Relaxed surfaces of O5Pr4P2Zn2 (Cmce)

Miller indices refer to the conventional cell with roughly a = 4.0 Å, b = 6.8 Å, c = 33.0 Å. A slab's termination, or an adsorbate's site, needn't be the most stable one. Unless it was free, the lattice is the bulk crystal's, which may come from another functional.

A (001) slab (10 O, 4 P, 8 Pr and 4 Zn atoms), relaxed in r2SCAN:
26
Lattice="3.9336 0 0 -1.8848 3.4526 0 0 0 46.667" pbc="T T F"
Zn 2.019 1.136 7.99
P -1.842 3.427 8.359
Pr 0.078 2.288 10.566
O 2.039 1.124 11.201
O 0.065 2.296 12.984
Pr 2.031 1.129 13.606
O 3.926 0.005 15.079
Pr 0.002 2.333 16.554
O 1.968 1.166 17.178
O -0.006 2.338 18.956
Pr 1.956 1.173 19.594
P 3.916 0.01 21.74
Zn 0.074 2.29 22.382
Zn 2.983 0.564 24.285
P 1.007 1.737 24.927
Pr -0.953 2.9 27.073
O 2.904 0.611 27.711
O -0.941 2.893 29.489
Pr 2.911 0.607 30.114
O 1.017 1.731 31.588
Pr -0.878 2.856 33.061
O 2.974 0.569 33.683
O -0.87 2.85 35.466
Pr 2.987 0.561 36.101
P 1.067 1.701 38.308
Zn -0.89 2.862 38.677

A (111) slab (30 O, 12 P, 24 Pr and 12 Zn atoms), relaxed in r2SCAN with the first 30 atoms held:
78
Lattice="3.9336 0 0 1.8848 33.1921 0 0 0 27.2346" pbc="T T F"
Zn 4.874 23.978 11.5
O 0 0 11.9
O 2.909 16.596 11.9
Zn 0.944 9.214 12.301
P 3.944 6.624 12.587
O 1.024 12.625 12.61
P 2.898 23.219 12.599
Pr 3.847 28.582 12.594
O 3.86 30.985 12.838
Pr 1.016 15.013 12.864
Pr 2.04 1.349 13.171
O 4.884 18.562 13.275
O 2.048 3.738 13.416
Zn 1.965 25.693 13.415
Pr 4.872 20.963 13.533
Pr 2.996 11.87 13.701
Zn 1.968 7.14 13.82
O 1.885 29.095 13.818
O 2.983 14.271 13.96
Pr 1.893 31.484 14.064
O 4.007 1.848 14.396
Pr 2.918 17.82 14.37
Pr 4.02 4.251 14.64
P 1.035 9.614 14.635
O 2.91 20.208 14.625
P 3.923 26.209 14.648
Zn 2.99 23.619 14.934
O 1.024 16.237 15.334
O 3.934 32.833 15.334
Zn 2.993 8.855 15.735
P 3.536 26.723 7.775
Zn 2.831 24.557 8.305
O 4.865 16.72 9.13
P 4.833 23.505 9.095
O 1.929 0.428 9.168
O 2.899 13.118 9.154
Pr 1.759 28.795 9.162
O 1.795 30.997 9.423
Pr 2.901 15.517 9.538
Pr 3.902 1.526 9.819
O 2.881 19.206 9.929
O 3.912 3.974 9.96
Zn 3.844 26.176 10.021
Pr 0.94 12.409 10.092
Pr 2.88 21.393 10.121
O 3.734 29.168 10.395
Pr 3.758 31.733 10.445
O 0.933 14.541 10.694
Pr 4.848 18.284 10.79
Zn 3.172 7.88 10.932
Pr 1.949 4.442 11.04
P 2.836 10.025 11.042
O 1.94 2.242 11.138
O 4.843 20.784 11.292
P 1.853 26.536 11.29
P 2.073 6.268 15.97
O 3.009 12.173 16.023
Pr 1.951 28.307 16.034
Pr 3.003 14.484 16.226
P 4.993 22.859 16.237
O 1.959 30.801 16.33
Zn 4.624 25.054 16.497
Pr 0.174 1.19 16.587
O 2.98 18.048 16.729
O 0.208 3.5 16.871
Pr 2.976 20.555 16.95
O 3.92 28.993 17.048
Pr 1.043 11.457 17.138
Zn 4.015 6.586 17.222
O 1.039 13.842 17.331
Pr 3.928 31.253 17.257
Pr 1.012 17.418 17.546
O 2.147 1.569 17.796
O 4.948 19.673 17.819
Pr 2.172 3.998 18.097
P 3.005 9.372 18.178
Zn 1.064 8.224 18.924
P 0.377 5.988 19.444

A (010) slab (40 O, 16 P, 32 Pr and 16 Zn atoms), relaxed in r2SCAN with the first 58 atoms held:
104
Lattice="4.0148 0 0 0 33.012 0 0 0 31.2865" pbc="T T F"
P 0 6.66 12.248
P 2.007 9.846 12.248
O 0 0 12.26
O 2.007 16.506 12.26
P 2.007 23.166 12.273
P 0 26.352 12.273
O 2.007 2.098 13.366
Pr 2.007 4.513 13.351
Pr 0 11.993 13.351
O 0 14.408 13.366
Pr 0 17.98 13.442
Zn 0 23.807 13.358
Zn 2.007 25.712 13.358
Pr 2.007 31.538 13.442
O 0 20.381 13.451
O 2.007 29.137 13.451
Pr 0 1.474 14.462
O 0 3.875 14.453
Zn 0 7.3 14.546
Zn 2.007 9.206 14.546
O 2.007 12.631 14.453
Pr 2.007 15.032 14.462
O 2.007 18.604 14.538
O 0 30.914 14.538
Pr 2.007 21.019 14.552
Pr 0 28.499 14.552
O 2.007 0 15.643
P 2.007 6.66 15.631
P 0 9.846 15.631
O 0 16.506 15.643
P 0 23.166 15.656
P 2.007 26.352 15.656
O 0 2.098 16.749
Pr 0 4.513 16.734
Pr 2.007 11.993 16.734
O 2.007 14.408 16.749
Zn 2.007 23.807 16.741
Zn 0 25.712 16.741
Pr 2.007 17.98 16.825
O 2.007 20.381 16.834
O 0 29.137 16.834
Pr 0 31.538 16.825
Pr 2.007 1.474 17.845
O 2.007 3.875 17.836
O 0 12.631 17.836
Pr 0 15.032 17.845
Zn 2.007 7.3 17.928
Zn 0 9.206 17.928
O 0 18.604 17.921
Pr 0 21.019 17.935
Pr 2.007 28.499 17.935
O 2.007 30.914 17.921
O 0 0 19.026
P 0 6.66 19.014
P 2.007 9.846 19.014
O 2.007 16.506 19.026
P 2.007 23.166 19.038
P 0 26.352 19.038
Zn 2.007 9.263 7.92
P 0 10.322 8.247
P 2.007 6.755 8.63
Zn 0 7.927 8.743
O 2.007 32.774 9.528
Pr 0 4.498 9.903
O 0 2.363 10.025
Pr 2.007 12.045 9.98
O 2.007 14.342 10.058
O 0 29.186 10.067
Pr 0 31.56 10.129
Pr 2.007 18.128 10.201
O 2.007 20.321 10.272
Pr 2.007 1.464 10.954
O 2.007 4.195 11.022
Zn 2.007 7.026 11.034
O 0 12.566 11.059
Pr 0 14.955 11.144
O 0 18.447 11.117
Pr 2.007 28.555 11.064
Pr 0 21.179 11.239
O 2.007 30.802 11.319
Zn 0 8.931 11.722
Zn 2.007 25.437 19.565
Pr 2.007 4.673 20.047
O 0 14.296 19.967
Pr 2.007 31.461 20.142
O 2.007 1.941 20.169
Pr 0 12.049 20.222
O 2.007 29.072 20.227
Pr 0 17.97 20.332
O 0 20.701 20.265
Zn 0 23.532 20.252
O 0 3.815 21.015
Pr 0 1.622 21.085
O 2.007 12.68 21.219
Pr 2.007 15.054 21.157
O 0 30.848 21.228
O 2.007 18.869 21.261
Pr 0 28.551 21.306
Pr 2.007 21.004 21.383
O 0 16.268 21.758
Zn 2.007 24.433 22.543
P 0 23.262 22.656
P 2.007 26.828 23.04
Zn 0 25.769 23.366

A (110) slab (30 O, 12 P, 24 Pr and 12 Zn atoms), relaxed in r2SCAN with the first 36 atoms held:
78
Lattice="3.9336 0 0 0 33.012 0 0 0 27.6442" pbc="T T F"
Pr 1.111 11.993 11.789
O 1.098 14.408 11.797
Pr 1.033 17.98 11.836
O 1.025 20.381 11.84
Zn 1.105 23.807 11.793
Pr 0.156 1.474 12.356
O 0.163 3.875 12.351
Zn 0.084 7.3 12.399
Pr 0.078 28.499 12.402
O 0.09 30.914 12.395
P 3.084 9.846 12.953
O 3.073 16.506 12.959
P 3.063 23.166 12.965
O 2.123 2.098 13.523
Pr 2.135 4.513 13.516
Zn 2.129 25.712 13.519
O 2.049 29.137 13.566
Pr 2.057 31.538 13.562
Zn 1.108 9.206 14.125
O 1.188 12.631 14.078
Pr 1.18 15.032 14.082
O 1.115 18.604 14.121
Pr 1.102 21.019 14.129
O 0.164 0 14.685
P 0.175 6.66 14.679
P 0.153 26.352 14.692
Pr 3.16 11.993 15.242
O 3.147 14.408 15.249
Zn 3.154 23.807 15.245
Pr 3.082 17.98 15.288
O 3.074 20.381 15.293
Pr 2.204 1.474 15.809
O 2.212 3.875 15.804
O 2.139 30.914 15.848
Zn 2.132 7.3 15.851
Pr 2.127 28.499 15.855
P 3.651 26.051 7.821
O 0.033 0.117 8.517
Zn 3.047 23.916 8.612
O 2.025 3.734 8.879
Pr 1.868 28.3 8.948
Pr 2.012 1.313 9.044
O 1.909 30.525 9.019
P 1.097 22.879 9.458
Pr 0.069 4.357 9.888
Pr 3.87 31.377 9.943
Zn 3.888 25.898 10.098
O 3.839 28.789 10.146
O 0.056 2.168 10.235
O 3.003 18.52 10.676
Pr 3.006 20.937 10.662
O 3.075 12.74 10.791
Pr 3.067 14.977 10.875
P 1.989 6.666 11.063
Zn 2.392 8.817 11.053
P 1.916 26.27 11.321
O 2.073 0.017 11.35
P 1.321 9.764 16.323
O 1.164 16.523 16.294
P 1.249 23.172 16.582
Zn 0.846 25.323 16.591
Pr 0.171 31.483 16.769
O 0.162 29.246 16.853
O 0.234 2.014 16.968
Pr 0.231 4.431 16.982
O 3.182 18.674 17.409
Zn 3.283 9.391 17.546
O 3.331 12.283 17.498
Pr 3.301 14.871 17.701
Pr 3.168 20.863 17.756
P 2.141 6.373 18.186
O 1.328 14.019 18.625
Pr 1.225 17.819 18.6
Pr 1.369 11.794 18.696
O 1.212 20.24 18.765
Zn 0.19 7.41 19.032
O 3.204 16.623 19.128
P 3.52 9.545 19.823

A (112) slab (40 O, 16 P, 32 Pr and 16 Zn atoms), relaxed in r2SCAN with the first 52 atoms held:
104
Lattice="3.9336 0 0 -0.1641 33.7265 0 0 0 30.7677" pbc="T T F"
Pr 2.918 17.475 12.051
P 2.06 5.813 12.517
Zn 2.993 8.418 12.496
O 2.91 19.825 12.548
Pr 0.156 0.506 12.561
O 1.885 28.749 12.65
O 1.024 15.803 12.849
O 0.163 2.857 13.048
Pr 1.893 31.1 13.138
O 3.073 11.781 13.151
Zn 2.99 23.188 13.202
P -0.011 25.793 13.182
Pr 3.065 14.13 13.647
O 2.123 0.878 13.831
Zn 0.084 6.2 13.796
Pr 1.111 10.918 14.16
P 1.014 22.32 14.219
Pr 2.135 3.243 14.318
O 2.999 17.618 14.416
O 0 32.313 14.539
O 1.098 13.281 14.662
Pr 1.962 27.655 14.76
P 3.084 8.578 14.859
Pr 2.987 19.981 14.918
O 1.975 30.021 15.247
Zn 0.08 24.699 15.282
Pr 1.033 16.769 15.431
P 0.175 5.106 15.896
Zn 1.108 7.711 15.875
O 1.025 19.118 15.927
Pr 2.04 33.525 15.94
O 0.001 28.042 16.03
O 3.073 15.096 16.229
O 2.212 2.15 16.427
O 1.188 11.074 16.53
Pr 0.008 30.393 16.517
Zn 1.105 22.481 16.582
P 2.038 25.086 16.561
Pr 1.18 13.423 17.027
O 0.238 0.171 17.21
Zn 2.132 5.493 17.175
Pr 3.16 10.211 17.539
P 3.063 21.614 17.598
Pr 0.25 2.537 17.698
O 1.115 16.911 17.796
O 2.049 31.606 17.918
O 3.147 12.574 18.041
Pr 0.078 26.949 18.139
P 1.199 7.872 18.238
Pr 1.102 19.274 18.298
O 0.09 29.314 18.627
Zn 2.129 23.992 18.662
Pr 1.709 28.875 8.047
Zn 3.628 26.42 8.268
O 1.739 31.014 8.517
O -0.137 33.661 8.508
Pr 2.006 1.01 9.269
O 3.671 29.101 9.258
O 2.024 3.424 9.634
Pr 3.703 31.689 9.62
P 1.659 26.207 9.686
O 1.026 12.61 9.957
Zn 0.95 23.937 10.121
Pr 1.023 14.805 10.441
O 0.05 1.591 10.606
P 2.933 22.823 10.727
Pr 0.063 3.795 10.765
Pr 3.002 11.676 10.773
Zn 1.123 7.2 11.049
O 0.954 18.283 11.07
O 1.894 32.993 11.208
P 1.002 9.397 11.305
O 2.991 14.121 11.288
Pr -0.091 28.345 11.423
Pr 0.949 20.612 11.545
Zn 1.989 25.527 11.933
O -0.072 30.65 11.884
Pr 3.087 16.055 18.853
P 2.196 4.344 19.227
O 2.049 27.536 19.225
Zn 3.161 7.028 19.359
O 3.065 18.621 19.353
Pr 0.167 33 19.363
O 1.158 14.53 19.6
Pr 2.055 29.714 19.64
O 0.355 1.528 19.822
O 3.198 10.141 19.839
Zn 2.805 21.733 19.91
P 0.318 24.012 20.171
Zn 0.187 4.64 20.531
Pr 3.192 12.593 20.555
O 2.137 33.258 20.578
Pr 1.23 9.415 20.894
O 3.146 16.506 21.049
Pr 2.32 1.928 21.099
P 0.808 22.022 21.129
O 1.223 11.6 21.305
P 3.235 7.106 21.758
Pr 3.137 18.614 21.765
Pr 1.178 15.383 22.014
O 3.151 14.113 22.269
Zn 1.304 5.932 22.409
O 1.173 17.866 22.596
P 0.522 3.694 22.673
